Relaxed surfaces of Nb3Mo7 (P4/mmm)

Miller indices refer to the conventional cell with roughly a = 3.2 Å, c = 16.0 Å. A slab's termination, or an adsorbate's site, needn't be the most stable one. Unless it was free, the lattice is the bulk crystal's, which may come from another functional.

A (105) slab (35 Mo and 15 Nb atoms), relaxed in r2SCAN:
50
Lattice="3.19 0 0 0 22.596 0 0 0 23.8843" pbc="T T F"
Nb 1.595 4.531 7.422
Nb 0 11.336 7.422
Nb 1.595 18.151 7.439
Mo 0 2.264 7.513
Mo 0 6.853 7.545
Mo 1.595 9.031 7.51
Mo 0 15.828 7.504
Mo 0 20.414 7.549
Mo 1.595 0.024 7.589
Mo 1.595 13.664 7.554
Mo 0 13.581 9.65
Mo 0 0.015 9.679
Nb 1.595 2.306 9.684
Mo 0 4.587 9.69
Mo 1.595 6.779 9.651
Nb 0 9.094 9.678
Mo 1.595 11.381 9.68
Nb 1.595 15.905 9.69
Mo 0 18.159 9.688
Mo 1.595 20.358 9.692
Nb 1.595 0.029 11.943
Mo 1.595 4.54 11.921
Nb 0 6.834 11.942
Mo 0 11.33 11.906
Nb 1.595 13.639 11.941
Mo 1.595 18.132 11.942
Mo 0 20.353 11.925
Mo 0 2.339 11.978
Mo 1.595 9.129 11.964
Mo 0 15.912 11.959
Mo 0 0.088 14.234
Mo 1.595 2.287 14.204
Nb 0 4.575 14.206
Mo 1.595 6.889 14.233
Mo 0 9.081 14.194
Nb 1.595 11.362 14.2
Mo 0 13.653 14.205
Mo 1.595 15.906 14.193
Mo 0 18.106 14.196
Nb 1.595 20.359 14.194
Mo 1.595 0.004 16.33
Mo 0 6.815 16.34
Mo 1.595 13.644 16.295
Mo 0 15.85 16.335
Mo 1.595 4.637 16.374
Mo 0 11.404 16.371
Nb 1.595 18.113 16.445
Mo 0 20.436 16.38
Nb 0 2.333 16.462
Nb 1.595 9.137 16.462

A (110) slab (35 Mo and 15 Nb atoms), relaxed in r2SCAN:
50
Lattice="4.5113 0 0 0 16.0058 0 0 0 23.8026" pbc="T T F"
Nb 0 0 7.385
Nb 2.256 4.829 7.395
Nb 2.256 11.177 7.395
Mo 2.256 1.661 7.496
Mo 0 3.152 7.498
Mo 0 6.454 7.49
Mo 0 9.551 7.49
Mo 0 12.854 7.498
Mo 2.256 14.345 7.496
Mo 2.256 8.003 7.557
Nb 2.256 0 9.631
Mo 0 1.637 9.64
Mo 2.256 3.175 9.64
Nb 0 4.817 9.633
Mo 2.256 6.433 9.647
Mo 2.256 9.573 9.647
Nb 0 11.189 9.633
Mo 2.256 12.831 9.64
Mo 0 14.369 9.64
Mo 0 8.003 9.664
Nb 0 0 11.901
Mo 2.256 1.64 11.901
Mo 0 3.168 11.901
Nb 2.256 4.82 11.901
Mo 0 6.437 11.901
Mo 2.256 8.003 11.901
Mo 0 9.568 11.901
Nb 2.256 11.186 11.901
Mo 0 12.837 11.901
Mo 2.256 14.366 11.901
Mo 0 8.003 14.139
Nb 2.256 0 14.172
Mo 0 1.637 14.162
Mo 2.256 3.175 14.163
Nb 0 4.817 14.169
Mo 2.256 6.433 14.156
Mo 2.256 9.573 14.156
Nb 0 11.189 14.169
Mo 2.256 12.831 14.163
Mo 0 14.369 14.162
Mo 2.256 8.003 16.245
Mo 2.256 1.661 16.307
Mo 0 3.152 16.305
Mo 0 6.454 16.313
Mo 0 9.551 16.313
Mo 0 12.854 16.305
Mo 2.256 14.345 16.307
Nb 0 0 16.417
Nb 2.256 4.829 16.407
Nb 2.256 11.177 16.407

A (213) slab (56 Mo and 24 Nb atoms), relaxed in r2SCAN:
80
Lattice="7.133 0 0 -1.4266 16.5681 0 0 0 26.0655" pbc="T T F"
Mo 5.793 4.146 7.651
Nb 0.676 5.903 7.773
Mo 2.856 7.735 8.146
Mo 2.269 15.9 8.168
Nb 5.705 1.074 8.274
Mo 4.918 9.322 8.449
Mo 0.655 2.937 8.563
Mo 0.006 10.965 8.687
Mo 2.76 4.551 8.808
Nb 2.135 12.744 8.831
Nb 4.993 6.3 9.022
Mo 4.206 14.651 9.091
Mo -0.027 8.032 9.31
Mo -0.812 16.273 9.341
Nb 2.86 1.473 9.514
Mo 2.124 9.747 9.636
Mo 4.996 3.253 9.854
Mo 4.257 11.423 9.863
Nb -0.712 13.197 10.064
Mo 0.009 4.927 10.181
Nb 2.161 6.701 10.418
Mo 1.43 14.985 10.37
Mo 4.988 0.093 10.725
Mo 4.316 8.439 10.714
Nb 0.002 1.847 10.957
Mo -0.681 10.153 10.974
Mo 2.146 3.618 11.231
Mo 1.438 11.86 11.231
Mo 4.286 5.283 11.541
Nb 3.571 13.581 11.497
Nb 6.424 7.06 11.812
Mo 5.714 15.349 11.757
Mo 2.146 0.451 12.062
Mo 1.427 8.814 12.065
Mo 3.576 10.504 12.347
Nb 4.274 2.217 12.353
Mo 6.417 3.988 12.609
Mo 5.712 12.191 12.582
Mo 1.438 5.644 12.928
Nb 0.702 13.934 12.862
Mo 2.842 15.715 13.138
Nb 3.578 7.424 13.204
Mo 6.422 0.803 13.456
Mo 5.701 9.168 13.483
Nb 1.432 2.574 13.712
Mo 0.704 10.855 13.718
Mo 3.56 4.34 14.003
Mo 2.853 12.545 14.001
Mo 5.698 6.01 14.309
Nb 4.989 14.298 14.254
Mo -0.006 16.075 14.524
Nb 0.709 7.778 14.568
Mo 3.561 1.173 14.835
Mo 2.842 9.499 14.834
Nb 5.705 2.943 15.109
Mo 4.96 11.206 15.091
Mo 0.718 4.698 15.341
Mo -0.036 12.92 15.352
Nb 2.118 14.658 15.647
Mo 2.849 6.373 15.696
Mo 4.27 16.432 15.884
Nb 4.992 8.162 16.002
Mo 0.71 1.538 16.212
Mo 0.023 9.935 16.203
Mo 2.156 11.611 16.43
Nb 2.846 3.317 16.551
Mo 5.092 5.085 16.724
Mo 4.307 13.327 16.756
Mo 0.073 6.707 16.975
Nb -0.714 15.059 17.044
Nb 2.144 8.614 17.234
Mo 2.946 0.239 17.258
Mo 4.274 10.394 17.378
Mo 5.052 1.854 17.503
Mo -0.638 12.036 17.617
Nb 0.001 3.716 17.791
Mo 2.01 5.459 17.897
Mo 1.424 13.623 17.92
Nb 3.604 15.456 18.293
Mo 7.047 0.644 18.415

A (116) slab (42 Mo and 18 Nb atoms), relaxed in r2SCAN:
60
Lattice="4.5113 0 0 0 20.9607 0 0 0 25.4039" pbc="T T F"
Mo 0 4.899 7.72
Mo 2.256 19.304 8.031
Nb 0 2.254 8.157
Mo 0 12.725 8.369
Nb 2.256 16.608 8.504
Mo 2.256 6.007 8.609
Nb 0 9.996 8.823
Mo 0 20.418 8.849
Mo 2.256 3.472 9.146
Mo 2.256 13.84 9.17
Mo 0 7.345 9.444
Mo 0 17.859 9.474
Nb 2.256 0.775 9.702
Mo 2.256 11.27 9.796
Nb 0 15.146 10.025
Mo 0 4.638 10.148
Nb 2.256 8.571 10.342
Mo 2.256 19.011 10.465
Mo 0 2.022 10.785
Mo 0 12.432 10.801
Mo 2.256 5.85 11.133
Mo 2.256 16.4 11.144
Mo 0 9.819 11.477
Nb 0 20.289 11.503
Nb 2.256 13.693 11.819
Mo 2.256 3.18 11.852
Nb 0 7.112 12.131
Mo 0 17.538 12.173
Mo 2.256 0.559 12.519
Mo 2.256 10.953 12.496
Mo 0 4.381 12.885
Mo 0 14.948 12.907
Mo 2.256 8.362 13.231
Nb 2.256 18.789 13.272
Mo 0 1.76 13.552
Nb 0 12.207 13.585
Nb 2.256 5.612 13.901
Mo 2.256 16.082 13.927
Mo 0 9.501 14.26
Mo 0 20.051 14.27
Mo 2.256 2.918 14.619
Mo 2.256 13.469 14.603
Mo 0 6.889 14.939
Nb 0 17.33 15.062
Mo 2.256 0.302 15.256
Nb 2.256 10.755 15.378
Mo 0 14.631 15.607
Nb 0 4.165 15.702
Mo 2.256 8.041 15.93
Mo 2.256 18.556 15.96
Mo 0 12.061 16.234
Mo 0 1.468 16.258
Mo 2.256 5.483 16.554
Nb 2.256 15.905 16.581
Mo 0 19.894 16.795
Nb 0 9.293 16.9
Mo 2.256 13.175 17.034
Nb 2.256 2.686 17.246
Mo 0 6.597 17.373
Mo 2.256 0.041 17.683

A (313) slab (77 Mo and 33 Nb atoms), relaxed in r2SCAN with the first 42 atoms held:
110
Lattice="10.0876 0 0 1.0088 16.2893 0 0 0 25.5889" pbc="T T F"
Mo 8.07 3.866 10.766
Mo 10.088 8.801 10.859
Mo 3.026 2.368 11.049
Mo 2.018 13.736 10.953
Mo 5.044 7.27 11.149
Nb 7.061 12.107 11.261
Nb 8.07 0.75 11.355
Nb 10.088 5.681 11.449
Mo 2.018 10.519 11.561
Mo 4.035 15.42 11.661
Mo 5.044 4.053 11.757
Mo 7.061 8.988 11.85
Mo 9.079 13.923 11.944
Mo 10.088 2.556 12.04
Mo 2.018 7.457 12.14
Nb 5.044 0.937 12.346
Nb 4.035 12.295 12.252
Nb 7.061 5.869 12.44
Mo 9.079 10.706 12.552
Mo 2.018 4.24 12.748
Mo 1.009 15.608 12.652
Mo 4.035 9.175 12.842
Mo 6.053 14.111 12.935
Mo 7.061 2.743 13.031
Mo 9.079 7.645 13.131
Nb 1.009 12.482 13.243
Nb 2.018 1.124 13.337
Nb 4.035 6.056 13.431
Mo 6.053 10.894 13.543
Mo 8.07 15.795 13.643
Mo 9.079 4.428 13.739
Mo 1.009 9.363 13.833
Mo 3.026 14.298 13.926
Mo 4.035 2.93 14.022
Mo 6.053 7.832 14.122
Nb 8.07 12.67 14.234
Nb 9.079 1.312 14.328
Nb 1.009 6.243 14.423
Mo 3.026 11.081 14.535
Mo 5.044 15.983 14.634
Mo 6.053 4.615 14.73
Mo 8.07 9.55 14.824
Nb 10.078 0.014 7.561
Nb 2.073 4.913 7.646
Mo 4.131 9.652 7.816
Mo 6.104 14.568 7.914
Mo 7.05 3.195 8.001
Mo 9.128 8.288 8.121
Mo 1.098 13.285 8.145
Mo 1.976 1.805 8.226
Mo 3.964 6.655 8.302
Nb 6.014 11.435 8.335
Nb 7.047 0.133 8.401
Nb 9.027 5.032 8.521
Mo 0.899 9.867 8.699
Mo 2.92 14.847 8.709
Mo 3.93 3.48 8.822
Mo 5.952 8.434 8.97
Mo 7.958 13.384 9.007
Mo 9.034 1.969 9.067
Mo 0.983 6.852 9.16
Nb 3.012 11.716 9.231
Nb 4.043 0.344 9.308
Nb 6.035 5.27 9.408
Mo 8.035 10.113 9.562
Mo 0.989 3.682 9.745
Mo 10.081 15.06 9.654
Mo 3.005 8.606 9.86
Mo 5.04 13.539 9.949
Mo 6.055 2.178 10.041
Mo 8.082 7.076 10.116
Nb 10.077 11.927 10.211
Nb 1.027 0.576 10.365
Nb 3.034 5.494 10.479
Mo 5.04 10.344 10.591
Mo 7.06 15.241 10.679
Mo 10.083 14.471 14.914
Mo 1.008 3.109 14.991
Mo 3.025 8.007 15.089
Nb 5.031 12.859 15.214
Nb 6.053 1.483 15.38
Nb 8.07 6.415 15.478
Mo 10.07 11.27 15.563
Mo 2.015 16.179 15.637
Mo 3.031 4.822 15.738
Mo 5.067 9.743 15.82
Mo 7.064 14.654 15.946
Mo 8.088 3.318 16.007
Mo 10.121 8.229 16.126
Nb 2.015 13.077 16.267
Nb 3.032 1.706 16.363
Nb 5.046 6.644 16.447
Mo 7.08 11.483 16.532
Mo 8.174 0.047 16.581
Mo 10.183 4.966 16.669
Mo 2.127 9.911 16.706
Mo 5.179 3.578 16.898
Mo 4.135 14.874 16.878
Mo 7.169 8.488 16.987
Nb 10.115 1.951 17.248
Nb 9.105 13.29 17.172
Mo 4.949 0.143 17.446
Nb 2.046 6.908 17.358
Mo 4.116 11.693 17.38
Mo 7.022 5.043 17.508
Mo 9.022 10.058 17.565
Mo 0.955 15.145 17.668
Mo 1.925 3.771 17.758
Mo 3.938 8.687 17.864
Nb 6.033 13.366 18.051

A (119) slab (56 Mo and 24 Nb atoms), relaxed in r2SCAN with the first 30 atoms held:
80
Lattice="4.5113 0 0 2.2556 25.8516 0 0 0 25.7525" pbc="T T F"
Mo 2.256 7.691 10.811
Mo 2.256 4.955 10.984
Mo 2.256 2.219 11.158
Nb 4.511 25.298 11.284
Mo 4.511 22.501 11.38
Mo 4.511 19.786 11.58
Nb 4.511 16.995 11.683
Mo 4.511 14.204 11.786
Mo 4.511 11.489 11.986
Nb 4.511 8.692 12.081
Mo 4.511 5.919 12.208
Mo 4.511 3.184 12.381
Mo 4.511 0.448 12.554
Nb 2.256 23.527 12.681
Mo 2.256 20.73 12.776
Mo 2.256 18.015 12.976
Nb 2.256 15.224 13.079
Mo 2.256 12.433 13.182
Mo 2.256 9.718 13.382
Nb 2.256 6.921 13.477
Mo 2.256 4.148 13.604
Mo 2.256 1.412 13.778
Mo 4.511 24.528 13.951
Nb 4.511 21.756 14.078
Mo 4.511 18.958 14.173
Mo 4.511 16.244 14.373
Nb 4.511 13.452 14.476
Mo 4.511 10.661 14.579
Mo 4.511 7.946 14.779
Nb 4.511 5.149 14.874
Nb 2.256 22.27 7.626
Mo 2.256 25.023 7.678
Mo 2.256 19.483 7.807
Nb 2.256 13.948 8.015
Mo 2.256 16.742 8
Mo 2.256 11.194 8.224
Mo 2.256 8.396 8.443
Nb 2.256 2.941 8.604
Mo 2.255 5.686 8.564
Mo 2.256 0.103 8.706
Mo 4.511 23.299 8.8
Nb 4.511 20.508 8.858
Mo 4.511 17.703 9.008
Mo 4.511 15.018 9.192
Nb 4.511 12.214 9.268
Mo 4.511 9.379 9.428
Mo 4.511 6.66 9.608
Nb 4.511 1.238 9.82
Mo 4.511 3.989 9.777
Mo 2.256 24.261 10.005
Mo 2.256 21.562 10.167
Nb 2.256 18.784 10.269
Mo 2.256 15.986 10.386
Mo 2.256 13.279 10.563
Nb 2.256 10.495 10.677
Mo 4.511 2.358 15.031
Mo 2.256 25.496 15.182
Mo 2.256 22.738 15.341
Nb 2.256 19.958 15.484
Mo 2.255 17.184 15.587
Mo 2.256 14.481 15.744
Mo 2.255 8.89 15.958
Nb 2.255 11.66 15.953
Mo 2.256 6.225 16.149
Nb 2.255 3.414 16.287
Mo 2.256 0.621 16.395
Mo 4.511 23.786 16.545
Mo 4.511 21.061 16.743
Nb 4.511 18.24 16.897
Mo 4.511 15.446 16.956
Mo 4.511 12.787 17.052
Mo 4.511 7.181 17.161
Nb 4.51 9.967 17.155
Mo 4.511 4.472 17.336
Nb 4.511 1.663 17.547
Mo 2.255 24.753 17.596
Mo 2.255 22.049 17.721
Mo 2.256 19.252 17.946
Mo 2.256 13.722 18.076
Nb 2.255 16.484 18.126

A (310) slab (77 Mo and 33 Nb atoms), relaxed in r2SCAN:
110
Lattice="10.0876 0 0 0 16.0058 0 0 0 24.8676" pbc="T T F"
Nb 0.067 0 7.546
Nb 5.145 4.851 7.533
Nb 5.145 11.154 7.533
Mo 5.13 1.716 7.6
Mo 0.08 3.098 7.614
Mo 0.074 6.488 7.598
Mo 0.074 9.518 7.598
Mo 0.08 12.907 7.614
Mo 5.13 14.29 7.6
Mo 5.186 8.003 7.663
Nb 7.028 0 8.318
Nb 1.978 4.852 8.329
Nb 1.978 11.153 8.329
Mo 1.931 1.681 8.426
Mo 6.974 3.135 8.413
Mo 7.001 6.441 8.416
Mo 1.914 8.003 8.45
Mo 7.001 9.564 8.416
Mo 6.974 12.871 8.413
Mo 1.931 14.325 8.426
Nb 4.041 0 9.365
Mo 9.078 1.629 9.394
Mo 4.037 3.186 9.383
Nb 9.081 4.813 9.378
Mo 4.036 6.435 9.396
Mo 9.075 8.003 9.409
Mo 4.036 9.571 9.396
Nb 9.081 11.193 9.378
Mo 4.037 12.82 9.383
Mo 9.078 14.376 9.394
Nb 1.021 0 10.431
Mo 6.05 1.645 10.435
Mo 1.013 3.169 10.437
Nb 6.055 4.824 10.433
Mo 1.008 6.439 10.434
Mo 1.008 9.567 10.434
Nb 6.055 11.181 10.433
Mo 1.013 12.836 10.437
Mo 6.05 14.361 10.435
Mo 6.065 8.003 10.478
Nb 8.058 0 11.413
Mo 3.037 1.643 11.428
Mo 8.079 3.17 11.428
Nb 3.021 4.827 11.41
Mo 8.077 6.436 11.434
Mo 3.033 8.003 11.43
Mo 8.077 9.569 11.434
Nb 3.021 11.178 11.41
Mo 8.079 12.836 11.428
Mo 3.037 14.363 11.428
Nb 5.044 0 12.434
Mo 0 1.643 12.434
Mo 5.044 3.172 12.434
Nb 0 4.818 12.434
Mo 5.044 6.439 12.434
Mo 0 8.003 12.434
Mo 5.044 9.566 12.434
Nb 0 11.187 12.434
Mo 5.044 12.834 12.434
Mo 0 14.362 12.434
Mo 7.051 1.643 13.44
Mo 2.009 3.17 13.439
Mo 2.011 6.436 13.434
Mo 7.054 8.003 13.438
Mo 2.011 9.569 13.434
Mo 2.009 12.836 13.439
Mo 7.051 14.363 13.44
Nb 2.03 0 13.455
Nb 7.066 4.827 13.457
Nb 7.066 11.178 13.457
Nb 9.067 0 14.436
Mo 4.038 1.645 14.433
Mo 9.075 3.169 14.431
Nb 4.032 4.824 14.434
Mo 9.079 6.439 14.434
Mo 4.022 8.003 14.39
Mo 9.079 9.567 14.434
Nb 4.032 11.181 14.434
Mo 9.075 12.836 14.431
Mo 4.038 14.361 14.433
Nb 6.047 0 15.503
Mo 1.01 1.629 15.474
Mo 6.05 3.186 15.485
Nb 1.006 4.813 15.49
Mo 6.051 6.435 15.472
Mo 1.012 8.003 15.459
Mo 6.051 9.571 15.472
Nb 1.006 11.193 15.49
Mo 6.05 12.82 15.485
Mo 1.01 14.376 15.474
Mo 8.157 1.681 16.441
Mo 8.173 8.003 16.418
Mo 8.157 14.325 16.441
Nb 3.06 0 16.549
Mo 3.113 3.135 16.454
Nb 8.109 4.852 16.539
Mo 3.086 6.441 16.451
Mo 3.086 9.564 16.451
Nb 8.109 11.153 16.539
Mo 3.113 12.871 16.454
Mo 4.902 8.003 17.205
Nb 10.02 0 17.321
Mo 4.958 1.716 17.268
Mo 10.008 3.098 17.253
Nb 4.943 4.851 17.334
Mo 10.013 6.488 17.269
Mo 10.013 9.518 17.269
Nb 4.943 11.154 17.334
Mo 10.008 12.907 17.253
Mo 4.958 14.29 17.268

A (113) slab (70 Mo and 30 Nb atoms), relaxed in r2SCAN:
100
Lattice="4.5113 0 0 0 34.7549 0 0 0 25.168" pbc="T T F"
Nb 0 0.011 7.606
Nb 2.256 12.07 7.79
Nb 0 29.489 7.842
Mo 2.256 6.924 8.099
Mo 0 24.314 8.101
Mo 2.256 1.533 8.191
Mo 0 18.971 8.258
Mo 0 13.583 8.385
Mo 2.256 30.986 8.407
Mo 0 8.227 8.643
Mo 2.256 25.619 8.65
Mo 0 2.881 8.715
Mo 2.256 20.266 8.759
Mo 2.256 14.944 8.908
Mo 0 32.373 8.92
Mo 2.256 9.725 9.107
Mo 0 27.121 9.113
Nb 2.256 4.477 9.229
Nb 0 21.867 9.249
Nb 0 16.525 9.418
Nb 2.256 33.871 9.408
Nb 0 11.162 9.611
Nb 2.256 28.555 9.623
Mo 0 5.926 9.842
Mo 2.256 23.316 9.851
Mo 2.256 18.013 10.036
Mo 0 0.619 10.094
Mo 2.256 12.691 10.286
Mo 0 30.069 10.325
Mo 2.256 7.359 10.514
Mo 0 24.751 10.513
Mo 2.256 2.031 10.689
Mo 0 19.428 10.671
Mo 0 14.098 10.887
Mo 2.256 31.46 10.932
Mo 0 8.783 11.132
Mo 2.256 26.164 11.129
Nb 0 3.563 11.29
Nb 2.256 20.936 11.291
Nb 2.256 15.62 11.483
Nb 0 32.996 11.557
Nb 2.256 10.297 11.747
Nb 0 27.686 11.76
Mo 2.256 5.048 11.929
Mo 0 22.433 11.925
Mo 0 17.127 12.121
Mo 2.256 34.507 12.178
Mo 0 11.816 12.373
Mo 2.256 29.198 12.414
Mo 0 6.493 12.584
Mo 2.256 23.87 12.584
Mo 0 1.17 12.795
Mo 2.256 18.542 12.754
Mo 2.256 13.233 12.99
Mo 0 30.613 13.047
Mo 2.256 7.937 13.239
Mo 0 25.307 13.243
Nb 2.256 2.689 13.421
Nb 0 20.054 13.408
Nb 0 14.745 13.611
Nb 2.256 32.121 13.685
Nb 0 9.422 13.878
Nb 2.256 26.805 13.877
Mo 0 4.203 14.036
Mo 2.256 21.576 14.039
Mo 2.256 16.281 14.236
Mo 0 33.643 14.281
Mo 2.256 10.955 14.479
Mo 0 28.313 14.497
Mo 2.256 5.626 14.654
Mo 0 22.99 14.655
Mo 0 17.671 14.843
Mo 2.256 0.294 14.882
Mo 0 12.367 15.074
Mo 2.256 29.727 15.132
Mo 0 7.06 15.326
Mo 2.256 24.424 15.317
Nb 2.256 19.185 15.545
Nb 0 1.823 15.557
Nb 0 31.215 15.75
Nb 2.256 13.869 15.76
Nb 2.256 8.508 15.939
Nb 0 25.873 15.919
Mo 2.256 3.261 16.061
Mo 0 20.62 16.055
Mo 0 15.368 16.248
Mo 2.256 32.796 16.26
Mo 2.256 27.475 16.408
Mo 0 4.758 16.525
Mo 0 10.105 16.453
Mo 2.256 22.122 16.518
Mo 2.256 16.754 16.761
Mo 0 34.157 16.783
Mo 0 28.77 16.91
Mo 2.256 11.453 16.977
Mo 2.256 6.062 17.069
Mo 0 23.426 17.067
Nb 0 18.252 17.326
Nb 2.256 0.916 17.378
Nb 0 12.975 17.562

A (311) slab (77 Mo and 33 Nb atoms), relaxed in r2SCAN with the first 42 atoms held:
110
Lattice="10.0876 0 0 -3.0263 16.0375 0 0 0 25.7563" pbc="T T F"
Mo 7.061 2.025 10.81
Nb 2.018 0.381 10.914
Mo 4.035 14.774 11.017
Mo -1.009 13.253 11.113
Nb 4.035 11.6 11.217
Mo -1.009 9.986 11.319
Mo 4.035 8.431 11.417
Mo -1.009 6.876 11.515
Nb 4.035 5.263 11.617
Mo 9.079 3.609 11.721
Mo 4.035 2.088 11.817
Nb 9.079 0.444 11.92
Mo 1.009 14.838 12.024
Mo 6.053 13.317 12.12
Nb 1.009 11.663 12.224
Mo 6.053 10.049 12.326
Mo 1.009 8.495 12.424
Mo 6.053 6.94 12.522
Nb 1.009 5.326 12.623
Mo 6.053 3.672 12.728
Mo 1.009 2.152 12.824
Nb 6.053 0.508 12.927
Mo -2.018 14.901 13.031
Mo 3.026 13.38 13.127
Nb -2.018 11.727 13.231
Mo 3.026 10.113 13.333
Mo 8.07 8.558 13.431
Mo 3.026 7.003 13.529
Nb 8.07 5.39 13.63
Mo 3.026 3.736 13.734
Mo 8.07 2.215 13.83
Nb 3.026 0.571 13.934
Mo 5.044 14.965 14.038
Mo 0 13.444 14.133
Nb 5.044 11.79 14.238
Mo 0 10.176 14.339
Mo 5.044 8.622 14.437
Mo 0 7.067 14.535
Nb 5.044 5.453 14.637
Mo 0 3.799 14.741
Mo 5.044 2.279 14.837
Nb 0 0.635 14.941
Nb 6.147 5.021 7.721
Mo 1.074 6.721 7.706
Mo 6.136 8.158 7.67
Mo 1.114 3.279 7.903
Nb 1.052 0.198 8.042
Mo 6.149 1.909 7.985
Mo 3.092 14.545 8.205
Nb 3.126 11.396 8.312
Mo -1.933 13.122 8.299
Mo 8.007 9.72 8.446
Nb 2.989 5.065 8.533
Mo 7.986 6.672 8.517
Mo 2.9 8.152 8.552
Mo 7.986 3.393 8.697
Nb 8.029 0.246 8.819
Mo 2.937 1.928 8.806
Mo -0.1 14.617 9.017
Mo 4.936 13.144 9.101
Nb -0.039 11.445 9.157
Mo 5.033 9.855 9.309
Mo -0.029 8.297 9.418
Mo 5.047 6.745 9.487
Nb 0.018 5.139 9.56
Mo 5.054 3.496 9.682
Mo 0.001 1.95 9.784
Nb 5.047 0.312 9.864
Mo 7.057 14.719 9.992
Mo 2.013 13.164 10.077
Nb 7.053 11.551 10.179
Mo 2.007 9.929 10.28
Mo 2.022 6.797 10.537
Mo 7.075 8.376 10.467
Nb 7.07 5.186 10.623
Mo 2.02 3.556 10.73
Mo 2.015 15.031 15.026
Mo 7.055 13.508 15.122
Nb 2.009 11.859 15.232
Mo 7.054 10.25 15.302
Mo 2.019 8.687 15.458
Mo 7.085 7.13 15.557
Nb 2.026 5.518 15.689
Mo 7.061 3.886 15.775
Mo 2.018 2.331 15.86
Nb 7.059 0.702 15.995
Mo -1.017 15.111 16.064
Mo 4.017 13.547 16.178
Nb -1.027 11.925 16.286
Mo -0.98 8.75 16.427
Mo 4.058 10.323 16.363
Mo 4.111 7.192 16.522
Nb -0.952 5.628 16.726
Mo 9.173 2.44 16.831
Mo 4.139 3.888 16.755
Nb 4.07 0.769 17.043
Mo 1.093 13.677 17.132
Mo 6.14 15.127 17.054
Mo 1.092 10.455 17.243
Mo 6.145 8.891 17.275
Nb 6.088 11.983 17.309
Mo 0.911 7.344 17.372
Nb 5.961 5.677 17.52
Mo 0.969 3.883 17.552
Mo 5.99 2.516 17.651
Nb 0.933 0.827 17.821
Mo 2.909 15.151 17.87
Mo -2.121 13.783 17.951
Mo 7.967 10.381 18.131
Nb 2.986 12.016 18.108

A (313) slab (77 Mo and 33 Nb atoms), relaxed in r2SCAN with the first 42 atoms held:
110
Lattice="10.0876 0 0 1.0088 16.2893 0 0 0 25.5712" pbc="T T F"
Mo 8.07 15.795 10.764
Mo 9.079 4.428 10.86
Mo 1.009 9.363 10.953
Mo 3.026 14.298 11.047
Mo 4.035 2.93 11.143
Mo 6.053 7.832 11.243
Nb 9.079 1.312 11.449
Nb 8.07 12.67 11.355
Nb 1.009 6.243 11.543
Mo 3.026 11.081 11.655
Mo 5.044 15.983 11.755
Mo 6.053 4.615 11.851
Mo 8.07 9.55 11.945
Mo 10.088 14.485 12.038
Mo 1.009 3.118 12.134
Mo 3.026 8.02 12.234
Nb 5.044 12.857 12.346
Nb 6.053 1.499 12.44
Nb 8.07 6.431 12.534
Mo 10.088 11.268 12.646
Mo 2.018 16.17 12.746
Mo 3.026 4.803 12.842
Mo 5.044 9.738 12.936
Mo 7.061 14.673 13.029
Mo 8.07 3.305 13.125
Mo 10.088 8.207 13.225
Nb 2.018 13.045 13.337
Nb 3.026 1.687 13.431
Nb 5.044 6.618 13.526
Mo 7.061 11.456 13.638
Mo 8.07 0.068 13.737
Mo 10.088 4.99 13.833
Mo 2.018 9.925 13.927
Mo 4.035 14.86 14.021
Mo 5.044 3.493 14.117
Mo 7.061 8.394 14.216
Nb 9.079 13.232 14.328
Nb 10.088 1.874 14.423
Nb 2.018 6.806 14.517
Mo 4.035 11.643 14.629
Mo 5.044 0.255 14.729
Mo 7.061 5.177 14.825
Nb 10.111 11.935 7.552
Nb 1.044 0.518 7.66
Nb 3.086 5.46 7.735
Mo 5.085 10.194 7.904
Mo 7.087 15.136 7.986
Mo 8.076 3.764 8.091
Mo 10.213 8.838 8.191
Mo 1.98 13.736 8.229
Mo 2.996 2.361 8.315
Mo 4.967 7.193 8.403
Nb 7.009 12.002 8.421
Nb 8.015 0.654 8.51
Nb 10.025 5.602 8.619
Mo 1.916 10.51 8.694
Mo 3.925 15.419 8.814
Mo 4.952 4.042 8.912
Mo 6.939 8.981 9.054
Mo 9.036 13.894 9.063
Mo 10.037 2.522 9.166
Mo 1.987 7.425 9.246
Nb 4.024 12.275 9.32
Nb 5.033 0.91 9.399
Nb 7.042 5.822 9.502
Mo 9.06 10.709 9.631
Mo 2.004 4.241 9.838
Mo 0.99 15.61 9.751
Mo 4.016 9.177 9.963
Mo 6.058 14.113 10.03
Mo 7.065 2.736 10.13
Mo 9.076 7.631 10.207
Nb 1.015 12.493 10.372
Nb 2.031 1.14 10.466
Nb 4.037 6.053 10.571
Mo 6.049 10.906 10.672
Mo 9.064 10.097 14.873
Mo 1.006 15.03 15.001
Mo 2.012 3.67 15.083
Mo 4.027 8.572 15.19
Nb 6.053 13.413 15.367
Nb 7.05 2.039 15.481
Nb 9.076 6.971 15.571
Mo 0.995 11.838 15.647
Mo 2.021 0.463 15.737
Mo 4.044 5.382 15.83
Mo 6.061 10.293 15.92
Mo 8.084 15.243 16.012
Mo 9.092 3.87 16.105
Mo 1.014 8.791 16.203
Nb 3.035 13.632 16.356
Nb 4.024 2.276 16.453
Nb 6.041 7.188 16.559
Mo 8.142 12.014 16.578
Mo 9.177 0.602 16.668
Mo 1.113 5.518 16.756
Mo 3.132 10.49 16.819
Mo 5.177 15.503 16.901
Mo 6.189 4.143 16.997
Mo 8.129 9.053 17.064
Nb 10.102 13.848 17.242
Nb 1.031 2.507 17.354
Nb 3.053 7.462 17.45
Mo 5.008 12.124 17.424
Mo 6 0.677 17.516
Mo 8.024 5.591 17.607
Mo 9.986 10.648 17.63
Mo 2.941 4.315 17.849
Mo 1.937 15.709 17.757
Mo 4.956 9.164 17.97
